LaAuZnP2 (P3m1)

This crystal was modelled from LaAuZnAs2 (P3m1; itself a constructed crystal) by replacing As by P.

Method
Our DFT code relaxed the cell in r2SCAN, with our DFT code's soft PAW datasets, plane waves to 500 eV, Gaussian smearing of 0.1 eV. A copy was also relaxed with the hybrid HSE06 (our DFT code), PBEsol (our DFT code) and the machine-learned potential PET-OMat-S.

Computing times, on virtual CPUs of a shared AMD EPYC server
Method | k-points | One run
r2SCAN (our DFT code) | 11×11×6 | 58 s on 1 CPU
PBEsol (our DFT code) | 11×11×6 | 38 s on 1 CPU
r2SCAN+D3(BJ)-ATM (our DFT code) | 11×11×6 | 49 s on 1 CPU
SCAN+rVV10 (VASP) | 11×11×6 | not given
HSE06 (our DFT code) | 10×10×6 | 59 s on 6 CPUs
PET-OMat-S | n/a | under 1 s on 1 CPU
One run is the wall time to compute the 5-atom cell from scratch, at fixed geometry with those k-points, plus any analysis of its bands, orbitals and charges, which differs between methods.

The formation energy's elemental references include orthorhombic P. The density of states is a broadened average over interpolated bands, and can be 20% or more from the value at the Fermi level itself.

Properties
Property | r2SCAN | HSE06 | PBEsol | PET-OMat-S
Band gap (eV) | 0.09 | 0.43 | 0.00 | n/a
Formation energy (eV/atom) | −0.854 | −0.856 | −0.764 | −0.755
Volume per atom (Å³) | 20.84 | 20.79 | 20.05 | 21.07
Density of states at E_F (states/eV per atom) | n/a | n/a | 0.06 | n/a
Highest phonon at Γ (cm⁻¹) | 279 | 286 | 282 | 261

The r2SCAN gap is so narrow that the bands may be crossed or inverted.

Stability
At 0 K, r2SCAN finds no imaginary vibration at the zone centre, though PBEsol finds it unstable against strain.

Structure
The crystal is trigonal (P3m1). Its primitive cell in extended XYZ format, in Å:
5
Lattice="4.1888 0 0 -2.0944 3.6276 0 0 0 6.8568" pbc="T T T"
Zn 2.094 1.209 4.213
P 0 2.418 4.998
P 2.094 1.209 1.729
La 0 0 6.848
Au 0 2.418 2.266